Relaxed crystal structures

ScH2 (Fm-3m), relaxed in r2SCAN:
{"group": "Fm-3m", "cell": {"a": 4.763}, "sites": [["Sc", "4a", 0, 0, 0], ["H", "8c", 0.25, 0.25, 0.25]]}

ScHCl (R-3m), relaxed in r2SCAN:
{"group": "R-3m", "cell": {"a": 3.49, "c": 27.242}, "sites": [["Sc", "6c", 0, 0, 0.2127], ["Cl", "6c", 0, 0, 0.3948], ["H", "6c", 0, 0, 0.1393]]}

Sc2NH2 (P-3m1), relaxed in r2SCAN:
{"group": "P-3m1", "cell": {"a": 3.252, "c": 5.357}, "sites": [["Sc", "2d", "1/3", "2/3", 0.2315], ["N", "1a", 0, 0, 0], ["H", "2d", "1/3", "2/3", 0.6145]]}

Sc2H2O (P-3m1), relaxed in r2SCAN:
{"group": "P-3m1", "cell": {"a": 3.23, "c": 5.291}, "sites": [["Sc", "2d", "1/3", "2/3", 0.2452], ["O", "1a", 0, 0, 0], ["H", "2d", "1/3", "2/3", 0.6287]]}

Sc2H2S (P-3m1), relaxed in r2SCAN:
{"group": "P-3m1", "cell": {"a": 3.512, "c": 5.83}, "sites": [["Sc", "2d", "1/3", "2/3", 0.2795], ["S", "1a", 0, 0, 0], ["H", "2d", "1/3", "2/3", 0.6247]]}

Sc2H2S (P63/mmc), relaxed in r2SCAN:
{"group": "P6_3/mmc", "cell": {"a": 3.488, "c": 11.876}, "sites": [["Sc", "4f", "1/3", "2/3", 0.1067], ["S", "2b", 0, 0, 0.25], ["H", "4f", "1/3", "2/3", 0.9362]]}

ScBH (R-3m), relaxed in r2SCAN:
{"group": "R-3m", "cell": {"a": 3.197, "c": 19.148}, "sites": [["Sc", "6c", 0, 0, 0.0916], ["B", "6c", 0, 0, 0.3353], ["H", "6c", 0, 0, 0.1984]]}

Sc6N2H7 (P-31m), relaxed in r2SCAN:
{"group": "P-31m", "cell": {"a": 5.678, "c": 5.363}, "sites": [["Sc", "6k", 0.3578, 0, 0.242], ["N", "2c", "1/3", "2/3", 0], ["H", "1a", 0, 0, 0], ["H", "6k", 0.3146, 0, 0.6278]]}

ScRhH (P4/mmm), relaxed in PBEsol:
{"group": "P4/mmm", "cell": {"a": 3.131, "c": 3.596}, "sites": [["Sc", "1d", 0.5, 0.5, 0.5], ["Rh", "1a", 0, 0, 0], ["H", "1b", 0, 0, 0.5]]}

ScRhH (P4/mmm), relaxed in r2SCAN:
{"group": "P4/mmm", "cell": {"a": 3.167, "c": 3.595}, "sites": [["Sc", "1d", 0.5, 0.5, 0.5], ["Rh", "1a", 0, 0, 0], ["H", "1b", 0, 0, 0.5]]}

Sc2Rh2H (P4/mmm), relaxed in r2SCAN:
{"group": "P4/mmm", "cell": {"a": 4.472, "c": 3.485}, "sites": [["Sc", "2e", 0, 0.5, 0.5], ["Rh", "1a", 0, 0, 0], ["Rh", "1c", 0.5, 0.5, 0], ["H", "1b", 0, 0, 0.5]]}

Sc2RhH3 (Immm), relaxed in PBEsol:
{"group": "Immm", "cell": {"a": 3.452, "b": 3.188, "c": 11.282}, "sites": [["Sc", "4i", 0, 0, 0.3536], ["Rh", "2a", 0, 0, 0], ["H", "2b", 0, 0.5, 0.5], ["H", "4j", 0.5, 0, 0.2546]]}

ScRhH3 (Cmcm), relaxed in PBEsol:
{"group": "Cmcm", "cell": {"a": 3.628, "b": 10.597, "c": 4.401}, "sites": [["Sc", "4c", 0, 0.1296, 0.25], ["Rh", "4c", 0, 0.4164, 0.25], ["H", "4c", 0, 0.9197, 0.25], ["H", "8f", 0, 0.3081, 0.5222]]}

ScIrH3 (Cmcm), relaxed in PBEsol:
{"group": "Cmcm", "cell": {"a": 3.68, "b": 10.66, "c": 4.393}, "sites": [["Sc", "4c", 0, 0.125, 0.25], ["Ir", "4c", 0, 0.4155, 0.25], ["H", "4c", 0, 0.9137, 0.25], ["H", "8f", 0, 0.3063, 0.5199]]}

ScCoH3 (Cmcm), relaxed in r2SCAN:
{"group": "Cmcm", "cell": {"a": 3.481, "b": 10.448, "c": 4.286}, "sites": [["Sc", "4c", 0, 0.1288, 0.25], ["Co", "4c", 0, 0.4198, 0.25], ["H", "4c", 0, 0.9237, 0.25], ["H", "8f", 0, 0.3141, 0.5041]]}

ScRhH3 (Cmcm), relaxed in r2SCAN:
{"group": "Cmcm", "cell": {"a": 3.634, "b": 10.751, "c": 4.446}, "sites": [["Sc", "4c", 0, 0.1287, 0.25], ["Rh", "4c", 0, 0.4167, 0.25], ["H", "4c", 0, 0.9205, 0.25], ["H", "8f", 0, 0.3097, 0.5161]]}

ScRhH3 (Imma), relaxed in r2SCAN:
{"group": "Imma", "cell": {"a": 4.868, "b": 7.055, "c": 5.064}, "sites": [["Sc", "4e", 0, 0.25, 0.4995], ["Rh", "4a", 0, 0, 0], ["H", "4e", 0, 0.25, 0.9415], ["H", "8g", 0.25, 0.033, 0.25]]}

ScRhH3 (Pnma), relaxed in r2SCAN:
{"group": "Pnma", "cell": {"a": 6.913, "b": 4.466, "c": 5.58}, "sites": [["Sc", "4c", 0.1933, 0.25, 0.1453], ["Rh", "4c", 0.0426, 0.25, 0.657], ["H", "4c", 0.306, 0.25, 0.7069], ["H", "8d", 0.0821, 0.5302, 0.8435]]}
